Relaxed structures: F-43m CdS(110) on I-42m Cu2HgSiTe4(001)

3 cells of CdS(110) on 2 of Cu2HgSiTe4(001), with [001] along [100]; the film is strained by +4.4% and −1.6% in the plane and −2.1% along its normal. The learned potential PET-MAD placed the film on the substrate, for up to three pairs of terminations. DFT then relaxed up to 6 Å on each side of the interface, with the rest of the substrate held and the rest of the film rigid, and the same atoms of each slab alone.

The interface (33 Cd, 16 Cu, 8 Hg, 33 S, 8 Si and 32 Te atoms), relaxed in r2SCAN+rVV10:
130
Lattice="6.1213 0 0 0 12.2426 0 0 0 57.6" pbc="T T F"
Cu 3.059 0.046 6.766
Te 4.968 1.529 6.794
Te 1.196 4.625 6.794
Cu 3.059 6.167 6.766
Te 4.968 7.65 6.794
Te 1.196 10.746 6.794
Hg 3.053 3.045 8.291
Hg 3.053 9.167 8.291
Si 6.12 6.12 8.457
Si 6.12 12.241 8.457
Te 1.426 1.411 10.018
Te 4.687 4.706 10.01
Te 1.426 7.532 10.018
Te 4.687 10.828 10.01
Cu 3.061 0 11.363
Cu 0 3.061 11.363
Cu 3.061 6.121 11.363
Cu 0 9.182 11.363
Te 4.463 1.659 12.713
Te 1.659 4.463 12.713
Te 4.463 7.78 12.713
Te 1.659 10.584 12.713
Hg 0 0 14.311
Si 3.061 3.061 14.311
Hg 0 6.121 14.311
Si 3.061 9.182 14.311
Te 1.659 1.659 15.909
Te 4.463 4.463 15.909
Te 1.659 7.78 15.909
Te 4.463 10.584 15.909
Cu 3.061 0 17.259
Cu 0 3.061 17.259
Cu 3.061 6.121 17.259
Cu 0 9.182 17.259
Te 4.719 1.402 18.61
Te 1.402 4.719 18.61
Te 4.719 7.523 18.61
Te 1.402 10.84 18.61
Si 0 0 20.208
Hg 3.061 3.061 20.208
Si 0 6.121 20.208
Hg 3.061 9.182 20.208
Te 1.402 1.402 21.805
Te 4.719 4.719 21.805
Te 1.402 7.523 21.805
Te 4.719 10.84 21.805
Cu 3.061 0 23.156
Cu 0 3.061 23.156
Cu 3.061 6.121 23.156
Cu 0 9.182 23.156
Te 4.487 1.644 24.455
Te 1.628 4.474 24.511
Te 4.495 7.769 24.544
Te 1.621 10.596 24.512
Si 3.081 3.047 26.032
Hg 0.127 0.196 26.134
Si 3.045 9.194 26.089
Hg 0.132 6.225 26.225
Te 4.404 4.486 27.612
Te 4.464 10.687 27.568
Te 1.926 1.612 27.756
Te 1.923 7.733 27.853
Cu 5.902 2.659 28.47
Cu 0.158 9.267 28.607
S 5.48 1.602 30.433
S 5.853 5.761 30.386
Cd 4.099 11.739 30.396
Cd 4.295 3.827 30.661
S 5.73 9.811 30.691
Cd 4.414 7.702 30.802
Cd 1.019 1.599 32.338
S 2.56 3.646 32.446
S 2.602 11.854 32.433
Cd 1.072 5.705 32.49
S 2.63 7.717 32.539
Cd 1.179 9.784 32.638
S 5.699 1.621 34.469
Cd 4.119 3.614 34.486
S 5.661 5.655 34.519
Cd 4.144 11.858 34.484
Cd 4.19 7.712 34.559
S 5.642 9.791 34.56
Cd 1.089 1.605 36.532
S 2.61 3.646 36.53
Cd 1.089 5.686 36.532
S 2.61 7.727 36.53
Cd 1.089 9.766 36.532
S 2.61 11.808 36.53
S 5.671 1.605 38.559
Cd 4.15 3.645 38.56
S 5.671 5.686 38.559
Cd 4.15 7.726 38.56
S 5.671 9.767 38.559
Cd 4.15 11.807 38.56
Cd 1.089 1.605 40.589
S 2.61 3.646 40.588
Cd 1.089 5.686 40.589
S 2.61 7.727 40.588
Cd 1.089 9.766 40.589
S 2.61 11.808 40.588
S 5.671 1.605 42.617
Cd 4.15 3.645 42.618
S 5.671 5.686 42.617
Cd 4.15 7.726 42.618
S 5.671 9.767 42.617
Cd 4.15 11.807 42.618
Cd 1.089 1.605 44.647
S 2.61 3.646 44.646
Cd 1.089 5.686 44.647
S 2.61 7.727 44.646
Cd 1.089 9.766 44.647
S 2.61 11.808 44.646
Cd 4.194 3.66 46.608
Cd 4.194 7.741 46.608
Cd 4.194 11.822 46.608
S 5.714 1.621 46.703
S 5.714 5.702 46.703
S 5.714 9.783 46.703
S 2.635 3.676 48.641
S 2.635 7.757 48.641
S 2.635 11.838 48.641
Cd 1.122 1.635 48.812
Cd 1.122 5.716 48.812
Cd 1.122 9.797 48.812
Cd 4.587 3.68 50.18
Cd 4.587 7.761 50.18
Cd 4.587 11.842 50.18
S 5.782 1.639 50.844
S 5.782 5.72 50.844
S 5.782 9.8 50.844

The strained slab of F-43m CdS(110) alone (33 Cd and 33 S atoms), relaxed in r2SCAN+rVV10:
66
Lattice="6.1213 0 0 0 12.2426 0 0 0 33.6" pbc="T T F"
S 5.766 1.604 6.545
S 5.766 5.685 6.545
S 5.766 9.766 6.545
Cd 4.571 3.646 7.208
Cd 4.571 7.727 7.208
Cd 4.571 11.808 7.208
Cd 1.107 1.601 8.577
Cd 1.107 5.682 8.577
Cd 1.107 9.762 8.577
S 2.619 3.641 8.747
S 2.619 7.722 8.747
S 2.619 11.803 8.747
S 5.698 1.587 10.686
S 5.698 5.668 10.686
S 5.698 9.748 10.686
Cd 4.178 3.626 10.779
Cd 4.178 7.707 10.779
Cd 4.178 11.788 10.779
Cd 1.073 1.57 12.743
S 2.594 3.612 12.742
Cd 1.073 5.651 12.743
S 2.594 7.692 12.742
Cd 1.073 9.732 12.743
S 2.594 11.773 12.742
S 5.655 1.571 14.771
Cd 4.134 3.611 14.772
S 5.655 5.652 14.771
Cd 4.134 7.692 14.772
S 5.655 9.733 14.771
Cd 4.134 11.772 14.772
Cd 1.073 1.57 16.8
S 2.594 3.612 16.799
Cd 1.073 5.651 16.8
S 2.594 7.692 16.799
Cd 1.073 9.732 16.8
S 2.594 11.773 16.799
S 5.655 1.571 18.828
Cd 4.134 3.611 18.829
S 5.655 5.652 18.828
Cd 4.134 7.692 18.829
S 5.655 9.733 18.828
Cd 4.134 11.772 18.829
Cd 1.073 1.57 20.858
S 2.594 3.612 20.857
Cd 1.073 5.651 20.858
S 2.594 7.692 20.857
Cd 1.073 9.732 20.858
S 2.594 11.773 20.857
Cd 4.178 3.626 22.82
Cd 4.178 7.707 22.82
Cd 4.178 11.788 22.82
S 5.698 1.587 22.915
S 5.698 5.668 22.915
S 5.698 9.748 22.915
S 2.619 3.642 24.853
S 2.619 7.722 24.853
S 2.619 11.803 24.853
Cd 1.106 1.601 25.023
Cd 1.106 5.682 25.023
Cd 1.106 9.762 25.023
Cd 4.571 3.646 26.392
Cd 4.571 7.727 26.392
Cd 4.571 11.808 26.392
S 5.766 1.604 27.055
S 5.766 5.685 27.055
S 5.766 9.766 27.055
